Relaxed surfaces of HfPbS3 (Pnma)

Miller indices refer to the conventional cell with roughly a = 9.1 Å, b = 3.7 Å, c = 14.0 Å. A slab's termination, or an adsorbate's site, needn't be the most stable one. Unless it was free, the lattice is the bulk crystal's, which may come from another functional.

A (001) slab (4 Hf, 4 Pb and 12 S atoms), relaxed in r2SCAN:
20
Lattice="3.7652 0 0 0 9.18 0 0 0 28.0181" pbc="T T F"
S 2.824 6.587 7.485
Pb 0.941 4.836 8.34
S 0.941 0.161 8.975
Hf 2.824 7.744 9.662
S 2.824 3.011 10.411
S 0.941 6.259 10.628
Hf 0.941 1.47 11.183
S 2.824 9.059 11.926
Pb 2.824 4.332 12.998
S 0.941 2.437 13.506
S 0.941 7.027 14.512
Pb 2.824 8.922 15.02
S 2.824 4.469 16.092
Hf 0.941 6.06 16.835
S 0.941 1.669 17.39
S 2.824 7.601 17.607
Hf 2.824 3.154 18.356
S 0.941 4.751 19.043
Pb 0.941 0.246 19.678
S 2.824 1.997 20.534

A (210) slab (16 Hf, 16 Pb and 48 S atoms), relaxed in r2SCAN:
80
Lattice="11.8734 0 0 0 14.0541 0 0 0 25.416" pbc="T T F"
S 10.139 8.182 7.377
S 4.203 12.9 7.377
Pb 4.72 10.035 7.649
Pb 10.657 11.046 7.649
S 7.424 10.203 7.653
S 1.487 10.878 7.653
S 1.626 7.384 8.124
S 7.563 13.697 8.124
Hf 7.895 7.964 8.511
Hf 1.958 13.117 8.511
S 5.574 7.119 8.562
S 11.511 13.963 8.562
Hf 5.374 0.497 8.842
Hf 11.31 6.53 8.842
Pb 8.8 1.793 9.017
Pb 2.863 5.235 9.017
S 2.917 1.386 9.09
S 6.232 2.799 9.08
S 0.296 4.228 9.08
S 8.853 5.641 9.09
Pb 1.857 9.425 10.289
Pb 7.794 11.656 10.289
S 4.581 10.098 10.368
S 10.518 10.983 10.368
S 7.852 8.557 10.842
S 1.915 12.525 10.842
Hf 5.349 7.808 10.978
Hf 11.285 13.274 10.978
S 11.226 7.212 11.15
S 5.289 13.869 11.15
S 8.996 0.118 11.423
S 3.059 6.909 11.423
Hf 2.949 0.816 11.528
Hf 8.885 6.212 11.528
Pb 6.339 2.587 11.835
Pb 0.402 4.44 11.835
S 0.492 1.442 11.927
S 6.429 5.585 11.927
S 3.696 3.019 12.151
S 9.633 4.008 12.151
S 2.24 10.046 13.265
S 8.177 11.035 13.265
S 5.445 8.469 13.489
S 11.381 12.612 13.489
Pb 11.471 9.614 13.581
Pb 5.535 11.467 13.581
Hf 2.988 7.843 13.888
Hf 8.925 13.239 13.888
S 8.814 7.145 13.993
S 2.877 13.936 13.993
S 6.585 0.185 14.266
S 0.648 6.842 14.266
Hf 0.588 0.781 14.438
Hf 6.525 6.247 14.438
S 9.958 1.53 14.574
S 4.021 5.498 14.574
S 1.355 3.071 15.048
S 7.292 3.956 15.048
Pb 4.079 2.398 15.127
Pb 10.016 4.629 15.127
S 3.02 8.413 16.326
S 11.578 9.826 16.336
S 5.641 11.255 16.336
S 8.957 12.668 16.326
Pb 9.01 8.82 16.399
Pb 3.073 12.262 16.399
Hf 0.563 7.524 16.574
Hf 6.5 13.557 16.574
S 0.362 0.092 16.854
Hf 9.916 0.937 16.905
Hf 3.979 6.09 16.905
S 6.299 6.935 16.854
S 4.31 0.357 17.292
S 10.247 6.67 17.292
Pb 1.216 3.008 17.767
S 10.387 3.176 17.763
S 4.45 3.851 17.763
Pb 7.153 4.019 17.767
S 7.671 1.154 18.039
S 1.734 5.873 18.039

A (101) slab (8 Hf, 8 Pb and 24 S atoms), relaxed in r2SCAN:
40
Lattice="3.7652 0 0 0 16.7866 0 0 0 32.6553" pbc="T T F"
Pb 0.941 16.351 7.717
S 2.824 1.139 8.716
S 0.941 6.803 9.892
S 0.941 14.994 10.01
Pb 0.941 4.039 10.343
Hf 2.824 16.496 10.9
S 2.824 9.584 11.532
Hf 2.824 7.077 11.571
S 0.941 1.252 11.73
S 2.824 4.556 12.151
S 0.941 12.305 12.988
S 2.824 15.507 13.179
Hf 0.941 9.868 13.276
S 0.941 7.247 13.355
Hf 0.941 0.263 14.135
S 2.824 1.742 14.917
Pb 2.824 12.705 14.899
S 2.824 9.904 15.013
Pb 0.941 4.788 15.154
S 0.941 15.599 16.154
S 2.824 6.208 16.501
Pb 2.824 0.232 17.501
S 0.941 11.902 17.642
S 0.941 3.279 17.738
Pb 0.941 9.101 17.757
Hf 2.824 4.757 18.521
S 2.824 14.56 19.3
Hf 2.824 11.939 19.379
S 0.941 6.3 19.476
S 2.824 9.502 19.667
S 0.941 0.464 20.505
S 2.824 3.768 20.925
S 0.941 12.222 21.123
Hf 0.941 14.73 21.085
Hf 0.941 5.31 21.756
Pb 2.824 0.981 22.312
S 2.824 6.813 22.645
S 2.824 15.003 22.764
S 0.941 3.881 23.939
Pb 2.824 5.456 24.939

A (100) slab (8 Hf, 8 Pb and 24 S atoms), relaxed in r2SCAN:
40
Lattice="3.7652 0 0 0 14.0541 0 0 0 37.4931" pbc="T T F"
Pb 0.941 2.355 7.66
S 0.941 13.98 8.764
S 2.824 3.066 9.374
Hf 2.824 0.629 10.381
S 2.824 12.566 11.664
S 0.941 1.453 11.907
Pb 0.941 4.531 12.244
Hf 0.941 13.276 13.325
S 0.941 7.115 13.399
S 2.824 3.996 14.054
S 0.941 11.059 14.351
S 2.824 0.133 14.77
Hf 2.824 6.401 14.92
Pb 2.824 11.701 16.194
S 2.824 8.506 16.336
S 0.941 5.588 16.537
Pb 0.941 2.469 16.721
Hf 0.941 7.723 17.944
S 0.941 13.954 18.043
S 2.824 3.016 18.595
S 0.941 10.043 18.898
Hf 2.824 0.696 19.55
S 2.824 6.927 19.45
Pb 2.824 9.496 20.772
S 2.824 12.615 20.956
S 0.941 1.479 21.157
Pb 0.941 4.674 21.299
Hf 0.941 13.428 22.574
S 0.941 7.16 22.723
S 2.824 4.032 23.142
S 0.941 11.023 23.439
S 2.824 0.088 24.094
Hf 2.824 6.248 24.168
Pb 2.824 11.559 25.249
S 2.824 8.48 25.586
S 0.941 5.539 25.829
Hf 0.941 7.656 27.112
S 0.941 10.093 28.119
S 2.824 6.953 28.729
Pb 2.824 9.382 29.834

A (211) slab (16 Hf, 16 Pb and 48 S atoms), relaxed in r2SCAN with the first 24 atoms held:
80
Lattice="11.8734 0 0 2.388 14.3525 0 0 0 26.764" pbc="T T F"
Hf 11.304 13.428 11.417
S 5.31 13.991 11.486
Hf 0.57 0.334 12.147
S 8.952 14.124 12.078
S 10.007 1 12.73
Pb 3.969 1.974 12.847
S 5.415 8.151 12.852
S 8.858 6.764 12.962
S 2.233 9.69 12.991
Hf 2.979 7.309 13.123
Pb 11.453 9.091 13.131
S 1.316 2.467 13.214
S 8.17 10.704 13.201
Pb 9.906 4.08 13.284
Hf 6.507 5.863 13.292
S 7.253 3.482 13.424
S 12.501 6.407 13.453
S 4.07 5.02 13.563
Pb 5.516 11.198 13.567
S 11.352 12.171 13.685
Hf 8.916 12.837 14.268
S 2.922 13.4 14.337
S 6.564 13.533 14.929
Hf 12.443 14.096 14.997
S 13.207 11.85 7.488
S 4.055 14.087 7.532
Pb 10.678 12.345 7.871
S 7.485 14.279 8.62
Hf 13.851 13.788 8.768
S 9.092 0.28 9.16
Hf 2.921 0.777 9.353
S 7.693 8.544 9.55
Pb 6.304 1.876 9.874
S 0.44 1.553 10
S 4.787 10.273 10.027
S 3.81 2.924 10.197
S 11.094 7.562 10.155
Pb 2.163 9.765 10.182
S 10.604 11.268 10.364
S 9.73 4.265 10.475
Hf 5.426 7.986 10.458
Pb 7.863 11.417 10.517
Pb 12.269 5.251 10.579
Hf 8.897 6.589 10.575
S 3.097 7.039 10.576
S 6.444 5.64 10.76
S 13.786 12.652 10.963
S 7.574 0.524 15.419
S 3.082 7.541 15.703
Pb 1.606 1.354 15.847
S 6.432 6.186 15.883
S 11.71 9.159 15.865
Hf 12.534 6.86 16.008
S 10.79 1.912 16.056
Hf 4.115 5.197 16.132
S 10.137 5.841 16.11
Pb 9.06 8.648 16.058
S 4.881 2.811 16.248
S 1.626 4.4 16.163
S 5.684 10.22 16.234
Pb 7.576 3.461 16.324
Pb 3.087 11.23 16.481
S 8.992 11.641 16.504
Hf 6.493 12.412 17.047
S 12.282 12.969 17.257
Hf 9.971 13.802 17.599
S 4.305 13.13 17.809
Hf 10.065 5.977 18.512
S 12.521 6.889 18.496
Hf 1.604 4.479 18.576
Pb 10.768 1.261 18.704
S 3.938 5.334 18.66
Pb 6.639 7.158 18.651
S 7.724 13.763 18.73
S 8.083 1.436 18.847
S 9.156 8.272 18.762
Pb 4.781 2.376 18.938
S 2.116 2.148 18.975
S 7.899 4.935 19.03
S 11.219 4.032 19.573

A (112) slab (16 Hf, 16 Pb and 48 S atoms), relaxed in r2SCAN:
80
Lattice="9.9221 0 0 2.8576 15.6863 0 0 0 27.2881" pbc="T T F"
S 12.382 15.655 7.414
S 2.354 2.095 7.495
S 8.939 9.474 7.51
S 5.873 2.679 7.603
S 7.079 13.502 8.182
Hf 7.548 11.169 8.405
Pb 7.137 0.069 8.532
S 5.401 10.209 8.742
Hf 0.605 1.381 9.043
Pb 7.244 4.421 8.994
Pb 3.19 8.087 9.031
Hf 3.965 2.857 9.13
Pb 4.553 12.964 9.072
S 10.741 6.72 9.224
S 11.729 10.262 9.506
Hf 9.719 8.868 9.814
S 4.884 4.927 10.193
S 8.351 1.877 10.294
S 1.726 3.246 10.535
S 7.374 7.737 10.563
S 8.33 11.007 10.65
S 10.899 13.871 10.581
S 4.605 1.233 10.829
S 4.147 15.456 10.751
Hf 6.043 9.86 11.272
Pb 8.419 13.888 11.645
S 5.137 12.133 11.698
Pb 1.561 6.019 11.791
S 3.969 8.594 11.802
Hf 11.728 15.64 12.067
Hf 2.494 1.589 12.229
Pb 2.608 11.141 12.202
Pb 5.882 3.442 12.389
S 9.022 5.102 12.418
S 10.255 8.573 12.371
Hf 8.173 7.347 12.875
S 6.79 0.244 13.366
S 10.179 1.703 13.498
S 3.445 3.417 13.575
S 6.856 9.5 13.601
S 5.924 6.187 13.687
S 9.334 12.269 13.713
S 2.6 13.983 13.79
S 5.99 15.442 13.922
Hf 4.607 8.339 14.413
S 2.525 7.113 14.917
S 3.758 10.584 14.87
Pb 6.898 12.244 14.9
Pb 10.172 4.545 15.086
Hf 10.286 14.098 15.059
Hf 1.051 0.046 15.221
S 8.81 7.092 15.486
Pb 11.219 9.667 15.498
Pb 4.361 1.799 15.643
S 7.642 3.553 15.59
Hf 6.737 5.826 16.016
S 8.632 0.23 16.537
S 8.175 14.453 16.459
S 4.45 4.679 16.638
S 1.881 1.815 16.708
S 5.405 7.949 16.725
S 11.054 12.441 16.753
S 4.429 13.809 16.994
S 7.896 10.759 17.095
Hf 3.061 6.818 17.474
S 1.05 5.425 17.782
S 2.039 8.967 18.064
Pb 8.226 2.722 18.216
Hf 8.815 12.829 18.158
Hf 12.175 14.306 18.245
Pb 9.59 7.599 18.257
Pb 5.536 11.265 18.294
S 7.378 5.478 18.546
Pb 5.643 15.617 18.756
Hf 5.232 4.518 18.883
S 5.701 2.184 19.107
S 6.906 13.007 19.685
S 3.841 6.213 19.778
S 10.426 13.592 19.793
S 0.397 0.031 19.874

A (111) slab (16 Hf, 16 Pb and 48 S atoms), relaxed in r2SCAN with the first 30 atoms held:
80
Lattice="9.9221 0 0 1.4288 14.4794 0 0 0 28.5852" pbc="T T F"
Hf 6.715 6.222 11.884
S 5.409 8.439 11.882
Pb 4.393 2.178 11.997
Hf 1.039 0.323 12.217
Hf 8.883 13.318 12.463
Pb 5.53 11.464 12.683
S 4.513 5.202 12.798
Hf 3.207 7.419 12.795
S 2.315 9.745 12.995
S 1.932 2.472 13.127
S 8.76 0.798 13.501
S 1.108 6.345 13.738
S 6.783 13.828 13.798
Pb 9.776 8.957 13.856
Pb 8.639 3.847 14.205
S 7.386 6.458 14.323
S 3.139 13.455 14.263
S 9.656 12.005 14.56
S 6.561 10.331 14.934
S 6.179 3.059 15.066
Hf 5.286 5.384 15.266
S 3.98 7.601 15.263
Pb 2.964 1.339 15.378
Hf 10.961 13.964 15.598
Hf 7.454 12.48 15.844
Pb 4.101 10.626 16.064
S 3.084 4.364 16.179
Hf 1.779 6.581 16.177
S 0.886 8.906 16.376
S 0.503 1.634 16.508
S 4.376 0.175 7.507
S 2.287 14.237 7.512
S 9.138 5.341 7.806
S 6.592 9.001 8.029
S 9.592 11.982 8.063
Pb 5.767 2.182 8.364
Hf 7.741 7.009 8.721
Hf 2.515 0.818 8.946
Pb 7.149 12.206 9.039
Hf 10.505 13.868 9.204
S 3.814 10.591 9.371
S 3.489 3.045 9.496
S 5.743 5.945 9.486
Hf 4.67 8.388 9.578
S 0.271 1.57 10.204
S 6.88 0.139 10.277
Pb 10.062 4.822 10.291
S 2.58 7.231 10.304
Pb 1.439 9.902 10.316
S 8.75 7.364 10.88
S 4.595 14.143 11.004
S 11.155 12.732 11.283
S 7.992 11.198 11.549
S 7.711 3.977 11.606
S 7.24 0.088 16.754
S 9.517 5.526 16.961
S 5.311 13.132 17.065
Pb 8.397 8.264 17.401
Pb 7.315 3.07 17.654
S 5.931 5.65 17.712
S 1.554 12.68 17.799
S 8.191 11.255 17.918
S 2.474 6.733 18.637
S 4.99 9.743 18.577
S 4.904 2.254 18.698
Hf 3.762 4.503 18.802
Hf 9.288 13.452 18.825
Pb 1.291 0.749 19.017
Hf 5.915 12.003 19.135
Hf 10.193 5.597 19.267
Pb 2.657 10.588 19.643
S 1.644 3.577 19.695
S 9.344 7.814 19.9
S 8.736 0.887 19.986
Pb 6.637 6.663 20.278
S 8.188 4.509 20.364
S 7.533 13.21 20.515
S 4.055 12.568 20.581
Pb 6.078 2.679 21.083
S 4.591 4.94 21.084

A (012) slab (16 Hf, 16 Pb and 48 S atoms), relaxed in r2SCAN:
80
Lattice="9.18 0 0 0 15.9445 0 0 0 28.157" pbc="T T F"
S 8.686 4.115 6.85
S 6.403 1.524 7.608
Hf 1.029 5.319 8.216
S 4.754 14.263 8.185
S 1.937 7.536 8.351
Pb 0.234 10.276 8.36
Pb 7.38 14.775 8.384
S 4.42 10.62 8.509
Hf 7.726 3.064 8.917
S 2.822 3.939 9.014
S 7.463 8.579 9.189
Pb 4.568 0.836 9.441
S 7.689 12.101 9.357
Hf 3.516 12.621 9.539
S 1.656 14.198 9.584
Pb 3.958 6.506 9.851
S 0.161 1.687 10.089
S 8.828 5.16 10.133
Hf 6.139 10.383 10.251
S 1.69 10.89 10.721
S 6.177 3.172 10.838
S 6.648 15.52 10.998
Hf 1.494 3.659 11.237
Pb 9.042 8.092 11.399
Pb 0.171 13.152 11.514
S 4.837 12.361 11.561
S 4.528 8.879 11.697
Hf 7.668 1.589 12.133
S 2.504 5.791 12.069
S 3.019 2.107 12.376
S 7.612 10.277 12.465
S 7.117 6.636 12.727
Hf 3.138 10.799 12.805
S 9.055 3.501 13.15
Pb 4.817 14.973 13.076
S 0.139 0.065 13.37
Pb 4.425 4.421 13.439
Hf 6.129 8.69 13.667
S 2.165 12.863 13.701
S 1.585 9.227 14.04
S 6.175 1.413 14.118
Hf 1.539 1.95 14.49
S 6.755 13.721 14.456
Pb 9.015 6.219 14.718
S 4.729 10.574 14.787
S 4.465 7.138 15.007
Pb 0.227 11.611 15.081
S 2.527 4.004 15.43
Hf 7.728 15.785 15.352
S 3.022 0.363 15.692
S 7.609 8.532 15.781
Hf 3.078 9.051 16.024
S 7.094 4.849 16.088
S 9.118 1.761 16.46
Pb 4.761 13.433 16.643
S 0.247 14.223 16.596
Pb 4.452 2.548 16.758
Hf 6.084 6.98 16.92
S 2.058 11.064 17.159
S 1.587 7.468 17.319
S 6.28 15.695 17.436
Hf 1.549 0.256 17.906
S 4.238 5.48 18.024
S 4.751 8.953 18.068
Pb 8.548 4.133 18.306
S 6.246 12.387 18.573
Hf 8.105 13.963 18.618
Pb 9.157 9.804 18.716
S 3.099 14.483 18.8
S 2.873 2.06 18.968
S 7.412 6.701 19.143
Hf 3.136 7.576 19.24
S 9.01 0.02 19.648
Pb 4.824 0.363 19.797
S 6.527 3.104 19.807
Pb 2.79 11.809 19.773
Hf 5.619 5.321 19.941
S 0.164 12.321 19.972
S 1.813 9.116 20.549
S 4.096 6.524 21.307
